Relaxed point defects in ZrSi2O6 (C2/c)

Each is one defect in a periodic cell, named by the atoms that it adds and removes. Nearby atoms may have rearranged, and its site needn't be the most stable one. Unless it was free, the lattice is the bulk crystal's, which may come from another functional.

One interstitial N atom (NO96Si32Zr16, atomic moments summing to 0.8 μB), relaxed in r2SCAN:
145
Lattice="11.663 0 -5.0858 8.1382 -9.2017 5.0661 -8.1382 -9.2017 -5.0661" pbc="T T T"
O 4.475 -9.786 -9.401
Zr 3.042 -8.086 -8.868
O 1.664 -9.795 -8.308
O -0.817 -9.199 -7.807
O 6.123 -9.3 -7.357
O 8.551 -13.213 -6.911
O 8.587 -4 -6.904
N 3.706 -8.509 -6.804
O 3.138 -7.302 -6.809
O 3.694 -11.53 -6.548
O 8.724 -6.925 -6.549
Zr 7.132 -14.884 -6.373
Si 4.197 -13.059 -6.394
Si -0.745 -8.471 -6.369
Si 9.181 -8.459 -6.382
Zr 7.218 -5.656 -6.352
Zr 2.147 -10.329 -6.333
Si 5.359 -8.538 -6.16
O 0.671 -11.583 -6.116
O 5.846 -7.027 -6.018
O 5.735 -13.194 -5.816
O 0.795 -8.641 -5.779
O 5.757 -4.032 -5.797
O 3.256 -13.789 -5.291
O -1.689 -9.201 -5.27
O 8.218 -9.175 -5.282
O 3.266 -4.598 -5.284
O 10.144 -13.796 -4.88
O 10.186 -4.604 -4.877
O 5.321 -9.327 -4.766
O -4.702 -9.193 -4.829
O 7.641 -14.366 -4.398
O 2.757 -9.788 -4.371
O 12.63 -9.807 -4.35
O 7.705 -5.175 -4.355
O 12.721 -16.054 -4.058
O -2.132 -11.454 -3.992
O 7.747 -11.439 -4.015
O 2.813 -6.846 -3.955
O 12.713 -6.847 -4.011
O 7.766 -2.25 -3.991
Si 3.32 -14.533 -3.856
Si 13.233 -14.54 -3.866
Si 13.211 -5.321 -3.869
O 9.561 -16.119 -3.83
Si 9.179 -14.572 -3.828
Zr 6.267 -12.735 -3.816
Si -5.648 -9.954 -3.751
Si -1.624 -9.934 -3.833
Si 8.272 -9.926 -3.847
Zr 1.327 -8.129 -3.792
Zr 11.228 -8.132 -3.803
Si -0.673 -5.342 -3.77
Si 3.318 -5.32 -3.843
Si 9.243 -5.33 -3.774
Zr 6.273 -3.532 -3.809
Si 8.262 -0.723 -3.846
Si 4.265 -9.996 -3.722
O -5.149 -11.481 -3.632
O 4.707 -11.533 -3.566
O -0.178 -6.868 -3.605
O 9.731 -6.856 -3.617
O 4.776 -2.26 -3.608
O 4.863 -14.416 -3.272
O -0.08 -9.804 -3.251
O 9.816 -9.801 -3.265
O 4.861 -5.197 -3.257
O 2.384 -13.801 -2.75
O 12.299 -13.807 -2.759
O 2.381 -4.567 -2.755
O 12.272 -4.584 -2.768
O -2.559 -9.199 -2.729
O 7.34 -9.198 -2.739
O 9.274 -13.903 -2.359
O -0.626 -13.816 -2.328
O 4.322 -9.244 -2.298
O 14.225 -9.215 -2.32
O -0.6 -4.603 -2.335
O 9.298 -4.604 -2.332
O 6.81 -13.233 -1.835
O 1.844 -8.622 -1.806
O 11.744 -8.619 -1.816
O 6.796 -4.035 -1.821
O 6.899 -16.149 -1.456
O 11.862 -11.551 -1.471
O 1.958 -11.542 -1.468
O 6.893 -6.954 -1.455
O 16.752 -6.962 -1.525
O 1.944 -2.325 -1.445
Zr 5.393 -14.887 -1.28
Si 2.455 -13.067 -1.314
Si 8.36 -13.126 -1.265
Si 12.354 -13.08 -1.32
Zr 0.443 -10.292 -1.257
Zr 10.349 -10.299 -1.276
Si 7.398 -8.476 -1.299
Si 17.283 -8.473 -1.327
Zr 5.383 -5.692 -1.269
Si 2.441 -3.851 -1.311
Si 3.385 -17.678 -1.211
Si -1.572 -13.078 -1.235
Si 3.383 -8.486 -1.214
Si 13.283 -8.476 -1.225
Si -1.534 -3.872 -1.23
Si 8.33 -3.913 -1.23
O 3.9 -16.158 -1.068
O -1.06 -11.557 -1.079
O 8.877 -11.606 -1.122
O 3.889 -6.964 -1.074
O 13.771 -6.947 -1.085
O -1.044 -2.349 -1.066
O 3.997 -13.211 -0.73
O -0.949 -8.621 -0.706
O 8.939 -8.628 -0.718
O 3.983 -4.013 -0.729
O 1.513 -13.787 -0.208
O 6.452 -9.211 -0.206
O 16.344 -9.214 -0.226
O 1.493 -4.597 -0.224
O 8.411 -13.83 0.188
O 3.443 -9.201 0.23
O 13.344 -9.195 0.219
O 8.399 -4.643 0.204
O 5.925 -14.398 0.712
O 10.864 -9.808 0.719
O 5.909 -5.204 0.719
O 6.019 -11.466 1.066
O 10.947 -6.851 1.054
Si 6.514 -9.941 1.234
Zr 4.519 -12.729 1.258
Si 2.506 -9.943 1.327
Si 12.403 -9.941 1.311
Zr 9.462 -8.135 1.271
Si 7.447 -5.359 1.308
Zr 4.511 -3.526 1.254
O 3.018 -11.465 1.471
O 7.944 -6.882 1.469
O 3.112 -14.413 1.818
O 8.055 -9.802 1.816
O 3.089 -5.188 1.8
O 5.56 -9.221 2.327
O 12.46 -9.22 2.756
O 9.985 -8.604 3.263
Zr 8.572 -10.256 3.82
O 7.161 -8.605 4.337

One interstitial Co atom (CoO48Si16Zr8, charge +3, atomic moments summing to 3.9 μB), loosely relaxed in r2SCAN:
73
Lattice="-9.9006 0 0.0098 -1.7624 9.2017 5.076 1.7624 9.2017 -5.076" pbc="T T T"
O -4.823 9.167 -4.842
O -7.279 8.333 -4.265
Si -1.593 8.359 -3.885
Zr 1.322 10.375 -3.809
Si -5.659 8.362 -3.721
O -5.155 6.851 -3.597
O -0.182 11.575 -3.516
O 0.028 8.33 -3.342
O -2.428 9.162 -2.761
O -0.641 4.576 -2.279
O -5.632 9.113 -2.304
O -0.608 13.883 -2.264
O -8.14 6.79 -1.886
O -3.114 5.178 -1.789
O -8.094 9.758 -1.83
O -3.08 14.477 -1.753
O -2.991 11.471 -1.534
Si -7.444 5.329 -1.391
Si -2.503 9.953 -1.355
Si -7.426 14.521 -1.362
Zr -4.53 12.709 -1.315
Zr -4.488 3.507 -1.22
Si -1.589 5.318 -1.178
Si -6.544 9.925 -1.23
O -6.028 11.448 -1.157
Zr 0.318 8.219 -1.137
Si -1.569 14.518 -1.138
O -6.031 2.271 -1.001
O -1.049 6.843 -1.039
O -5.934 5.277 -0.78
O -0.95 9.835 -0.734
O -5.901 14.383 -0.748
O -0.871 15.975 -0.626
O -8.405 4.677 -0.276
O -3.434 9.209 -0.258
O -8.374 13.777 -0.264
O -6.488 9.256 0.234
O -1.506 4.614 0.268
O -1.512 13.876 0.365
O -4.008 13.154 0.712
O -3.994 4.036 0.774
O -8.944 8.598 0.766
O -8.835 2.372 0.981
O -3.881 6.97 1.103
O -8.828 11.544 1.089
O -3.858 16.049 1.065
Si -8.322 3.906 1.165
Si -3.401 8.501 1.188
Si -8.271 13.045 1.168
Zr -5.389 5.714 1.273
Zr -0.444 10.34 1.272
Zr -5.389 14.807 1.271
Co -10.328 15.937 1.284
Si -2.456 3.907 1.373
O -6.898 6.972 1.439
Si -7.381 8.503 1.356
Si -2.516 13.031 1.373
O -1.975 11.524 1.472
O -6.785 4.036 1.767
O -1.839 8.594 1.78
O -6.781 13.16 1.833
O -9.268 13.92 2.164
O -9.271 4.617 2.268
O -4.295 9.25 2.31
O -7.349 9.21 2.802
O -9.833 9.83 3.285
O -9.73 6.845 3.579
Zr -11.104 8.212 3.682
O -4.755 11.445 3.698
Si -4.239 9.922 3.774
Si -8.279 9.954 3.9
O -2.688 9.755 4.374
O -5.149 9.111 4.85

One interstitial Co atom (CoO48Si16Zr8, charge +1, atomic moments summing to 2 μB), loosely relaxed in r2SCAN:
73
Lattice="-9.9006 0 0.0098 -1.7624 9.2017 5.076 1.7624 9.2017 -5.076" pbc="T T T"
O -4.698 9.18 -4.859
O -7.174 8.562 -4.296
Si -1.659 8.449 -3.895
Co 1.321 6.997 -3.81
Zr 1.32 10.346 -3.819
Si -5.602 8.448 -3.736
O -5.13 6.918 -3.587
O -0.172 11.593 -3.552
O -0.087 8.563 -3.335
O -2.559 9.191 -2.775
O -0.619 4.533 -2.342
O -5.552 9.196 -2.311
O -0.614 13.906 -2.343
O -3.099 5.168 -1.825
O -7.983 6.793 -1.753
O -8.057 9.78 -1.846
O -3.108 14.403 -1.791
O -3.022 11.431 -1.472
Si -7.442 5.301 -1.36
Zr -4.504 3.505 -1.261
Si -1.555 5.295 -1.252
Zr 0.418 8.128 -1.296
Si -2.511 9.911 -1.33
Zr -4.521 12.705 -1.28
Si -7.469 14.498 -1.298
Si -6.521 9.931 -1.235
Si -1.579 14.498 -1.183
O -6.004 2.229 -1.073
O -1.032 6.818 -1.135
O -6.042 11.461 -1.092
O -5.914 5.203 -0.752
O -1.036 15.989 -0.787
O -0.962 9.765 -0.75
O -5.925 14.371 -0.722
O -8.407 4.704 -0.204
O -3.433 9.158 -0.23
O -8.403 13.737 -0.205
O -1.493 4.608 0.206
O -6.472 9.204 0.203
O -1.507 13.672 0.206
O -3.985 4.012 0.732
O -8.942 8.552 0.704
O -4.007 13.158 0.72
O -8.848 2.389 1.001
O -3.898 16.122 1.041
O -3.898 6.938 1.107
O -8.812 11.457 1.055
Si -8.343 3.911 1.208
Si -3.389 8.459 1.221
Si -8.309 12.977 1.218
Si -2.442 3.913 1.321
Zr -5.393 5.665 1.268
Si -7.399 8.455 1.303
Zr -0.443 10.233 1.257
Si -2.478 12.972 1.312
Zr -5.393 14.845 1.266
O -6.897 6.932 1.432
O -1.98 11.451 1.477
O -6.802 4.01 1.801
O -1.846 8.55 1.822
O -6.78 13.156 1.812
O -9.293 4.603 2.323
O -4.313 9.223 2.313
O -9.277 13.684 2.322
O -7.349 9.168 2.747
O -9.823 9.762 3.273
O -4.744 11.465 3.629
O -9.754 6.818 3.657
Zr -11.205 8.125 3.818
Si -4.263 9.936 3.757
Si -8.274 9.91 3.853
O -2.727 9.781 4.368
O -5.231 9.188 4.827

One interstitial Co atom (CoO48Si16Zr8, charge -1), loosely relaxed in r2SCAN:
73
Lattice="-9.9006 0 0.0098 -1.7624 9.2017 5.076 1.7624 9.2017 -5.076" pbc="T T T"
O -4.582 9.226 -4.86
O -6.986 8.627 -4.347
Co 1.237 7.785 -4.068
Si -1.813 8.557 -3.959
Zr 1.309 10.192 -3.838
Si -5.486 8.529 -3.703
O -0.209 11.554 -3.576
O -5.053 6.995 -3.507
O -0.32 8.597 -3.296
O -2.705 9.264 -2.804
O -0.619 4.528 -2.323
O -5.536 9.29 -2.287
O -0.634 13.886 -2.339
O -3.084 5.216 -1.833
O -3.121 14.405 -1.796
O -8.065 9.907 -1.743
O -7.902 6.825 -1.403
Zr -9.403 8.15 -1.397
O -3.026 11.464 -1.449
Zr -4.5 3.55 -1.269
Si -7.455 5.3 -1.278
Si -2.529 9.934 -1.334
Zr -4.514 12.741 -1.26
Si -7.489 14.508 -1.318
Si -1.536 5.325 -1.237
Si -6.528 9.988 -1.198
Si -1.583 14.554 -1.199
O -5.972 2.247 -1.098
O -1.004 6.83 -1.139
O -6.01 11.501 -0.999
O -1.155 16.083 -0.909
O -0.986 9.782 -0.78
O -5.908 5.165 -0.705
O -5.945 14.392 -0.717
O -8.392 4.542 -0.196
O -3.459 9.171 -0.246
O -8.42 13.776 -0.201
O -1.508 4.612 0.211
O -6.438 9.211 0.219
O -1.504 13.758 0.208
O -3.981 4.012 0.727
O -8.928 8.601 0.691
O -3.984 13.212 0.73
O -4.031 16.234 0.904
O -8.762 2.268 1.077
O -3.909 6.947 1.079
O -8.861 11.529 1.093
Si -8.335 3.795 1.24
Si -3.389 8.468 1.207
Zr -0.438 10.204 1.229
Si -8.359 13.05 1.239
Si -2.433 3.871 1.327
Zr -5.392 5.668 1.283
Si -7.401 8.457 1.285
Si -2.445 13.017 1.307
Zr -5.4 14.864 1.26
O -1.949 11.492 1.419
O -6.887 6.937 1.451
O -6.792 3.998 1.829
O -1.855 8.585 1.779
O -6.816 13.222 1.816
O -9.285 4.532 2.34
O -4.337 9.226 2.285
O -9.288 13.791 2.345
O -7.326 9.166 2.737
O -9.783 9.798 3.257
O -4.768 11.538 3.479
O -9.758 6.815 3.591
Si -4.235 10.032 3.683
Si -8.245 9.928 3.832
Zr -11.215 8.176 3.857
O -2.693 9.996 4.202
O -5.223 9.347 4.795

One interstitial Co atom (CoO48Si16Zr8, atomic moments summing to 2.7 μB), loosely relaxed in r2SCAN:
73
Lattice="-9.9006 0 0.0098 -1.7624 9.2017 5.076 1.7624 9.2017 -5.076" pbc="T T T"
O -4.678 9.151 -4.814
O -7.2 8.542 -4.28
Si -1.687 8.48 -3.92
Zr 1.331 10.318 -3.849
Co 1.262 7.051 -3.703
Si -5.637 8.417 -3.732
O -5.159 6.884 -3.593
O -0.132 11.613 -3.57
O -0.118 8.593 -3.358
O -2.572 9.241 -2.805
O -0.616 4.546 -2.343
O -5.577 9.132 -2.289
O -0.602 13.934 -2.336
O -3.092 5.183 -1.835
O -8.055 9.791 -1.846
O -3.084 14.435 -1.782
O -7.992 6.768 -1.735
O -2.975 11.479 -1.5
Si -7.446 5.274 -1.361
Zr -4.472 3.523 -1.257
Si -1.549 5.316 -1.257
Zr 0.406 8.156 -1.301
Si -2.49 9.947 -1.349
Zr -4.497 12.705 -1.275
Si -7.467 14.491 -1.299
O -1.046 6.839 -1.157
Si -6.522 9.909 -1.223
Si -1.546 14.537 -1.151
O -5.986 11.422 -1.088
O -5.906 2.216 -0.984
O -0.958 9.769 -0.779
O -5.918 5.188 -0.744
O -5.916 14.353 -0.726
O -0.99 15.998 -0.704
O -3.49 9.229 -0.288
O -8.4 4.664 -0.198
O -8.388 13.733 -0.196
O -1.488 4.639 0.206
O -6.499 9.187 0.221
O -1.506 13.649 0.206
O -3.963 4.028 0.741
O -8.959 8.514 0.73
O -3.999 13.157 0.728
O -8.829 2.357 1.014
O -3.998 6.972 0.988
O -8.808 11.419 1.049
O -3.941 16.156 1.029
Si -3.459 8.478 1.139
Si -8.336 3.88 1.218
Si -8.319 12.926 1.212
Si -2.419 3.931 1.332
Zr -5.408 5.658 1.28
Si -7.422 8.44 1.331
Si -2.465 12.954 1.321
Zr -5.408 14.835 1.257
Zr -0.484 10.134 1.353
O -6.912 6.918 1.466
O -2 11.433 1.515
O -1.928 8.494 1.69
O -6.796 3.992 1.811
O -6.782 13.14 1.817
O -9.289 4.567 2.331
O -4.349 9.231 2.274
O -9.271 13.654 2.327
O -7.365 9.158 2.774
O -9.779 9.899 3.389
O -9.707 6.813 3.62
O -4.72 11.479 3.604
Zr -11.129 8.193 3.691
Si -4.255 9.942 3.719
Si -8.233 9.923 3.915
O -2.724 9.789 4.325
O -5.234 9.206 4.793

One interstitial Co atom (CoO48Si16Zr8, charge +2, atomic moments summing to 2.9 μB), loosely relaxed in r2SCAN:
73
Lattice="-9.9006 0 0.0098 -1.7624 9.2017 5.076 1.7624 9.2017 -5.076" pbc="T T T"
O -4.767 9.233 -4.784
O -7.234 8.415 -4.254
Si -1.588 8.398 -3.839
Zr -8.578 10.354 -3.784
Co -8.489 6.764 -3.708
Si -5.638 8.423 -3.693
O -5.124 6.909 -3.59
O -0.174 11.582 -3.549
O 0.011 8.414 -3.291
O -2.457 9.143 -2.697
O -0.602 4.674 -2.399
O -0.577 13.925 -2.361
O -5.621 9.139 -2.255
O -3.093 5.176 -1.83
O -8.095 9.813 -1.798
O -3.06 14.445 -1.782
O -8.049 6.911 -1.633
O -3.017 11.454 -1.515
Si -7.428 14.524 -1.377
Zr -4.5 3.519 -1.252
Si -7.431 5.414 -1.346
Si -2.512 9.947 -1.3
Zr -4.518 12.724 -1.317
Si -1.557 5.333 -1.246
Si -6.547 9.956 -1.198
Si -1.53 14.464 -1.169
Zr 0.343 8.229 -1.125
O -6.031 11.479 -1.136
O -6.033 2.28 -1.024
O -1.053 6.86 -1.041
O -5.91 5.269 -0.766
O -5.903 14.398 -0.759
O -0.971 9.855 -0.667
O -0.896 15.908 -0.63
O -8.374 4.618 -0.304
O -8.376 13.754 -0.297
O -3.453 9.226 -0.195
O -1.47 4.569 0.173
O -1.497 13.585 0.192
O -6.502 9.312 0.279
O -3.973 4.043 0.728
O -4.026 13.161 0.708
O -8.953 8.641 0.806
O -8.829 2.36 1.005
O -3.87 6.956 1.088
O -3.86 16.089 1.062
Si -8.31 3.89 1.153
Si -3.406 8.486 1.233
O -8.954 11.653 1.208
Si -8.331 13.13 1.185
Si -2.428 3.914 1.307
Zr -5.376 5.707 1.275
Si -2.512 12.99 1.325
Zr -5.385 14.843 1.252
O -6.879 6.988 1.433
Si -7.391 8.515 1.377
Zr -0.484 10.334 1.352
O -2.069 11.467 1.599
O -6.776 4.031 1.761
O -1.854 8.579 1.833
O -6.825 13.214 1.828
O -9.269 14.125 2.141
O -9.253 4.637 2.242
O -4.328 9.185 2.366
O -7.354 9.193 2.839
O -9.845 9.794 3.34
O -9.724 6.847 3.588
O -4.767 11.446 3.654
Zr -11.169 8.144 3.757
Si -4.259 9.925 3.799
Si -8.288 9.955 3.925
O -2.711 9.752 4.392
O -5.181 9.181 4.911
